Crystal record: PoTe3Cl4 (Cm)

This crystal was built from PoCl (C2/m; itself a constructed crystal) by replacing 75% of the Po by Te in an ordered pattern.

We optimised the atoms and lattice with plane-wave r2SCAN+D3(BJ), keeping the symmetry. For comparison we relaxed it with the hybrid HSE06+D3(BJ) and rVV10.

Computing times, on virtual CPUs of a shared AMD EPYC server
Method | k-points | One run
r2SCAN+D3(BJ) | 6×6×6 | 3 min on 1 CPU
rVV10 | 6×6×6 | 3.1 min on 1 CPU
r2SCAN+D3(BJ)-ATM | 6×6×6 | 2.3 min on 1 CPU
HSE06+D3(BJ) | 4×4×4 | 1.9 min on 4 CPUs
One run is the wall time to compute the 8-atom cell from scratch, at fixed geometry with those k-points, plus any analysis of its bands, orbitals and charges, which differs between methods. Semilocal runs correct the energies, forces and stresses of HSE06+D3(BJ) for a coarse k-mesh, and a single run's time leaves them out.

Spin-orbit coupling is left out of the properties listed below, though the crystal holds Te. Spin-orbit coupling splits the 6p bands of Po by 2 eV or more, so the gaps, masses and densities of states of a method without it are rough. HSE06+D3(BJ): In tests on layered crystals, this functional made a layer's own lattice about 1% too small, and put the layers about 3% too close. The HSE06+D3(BJ) k-mesh is coarse, which can put its gap about 0.05 eV off.

The crystal is monoclinic (Cm). Its primitive cell in extended XYZ format, in Å:
8
Lattice="-4.1004 0 0 2.0502 6.756 0.2738 2.0502 0.811 -8.5827" pbc="T T T"
Cl -2.05 4.967 -0.418
Cl 2.05 2.666 -8.013
Cl 0 4.337 -5.616
Cl 0 2.835 -2.552
Po -2.05 2.109 -5.596
Te 2.05 5.664 -2.734
Te -2.05 0.884 -2.55
Te 2.05 6.805 -5.756

Property | Method and value
Band gap (eV) | r2SCAN+D3(BJ) gives 0.87, HSE06+D3(BJ) gives 1.29, rVV10 gives 0.48
Formation energy (eV/atom) | r2SCAN+D3(BJ) gives −0.499, HSE06+D3(BJ) gives −0.437, rVV10 gives −0.501
Volume per atom (Å³) | r2SCAN+D3(BJ) gives 29.83, HSE06+D3(BJ) gives 28.02, rVV10 gives 30.26
Bulk modulus (GPa) | rVV10 gives 22

In r2SCAN+D3(BJ) the gap is nearly direct; the valence edge is mainly Te p and Cl p; the conduction edge is mainly Te p.

At 0 K, r2SCAN+D3(BJ) finds no imaginary vibration at the zone centre.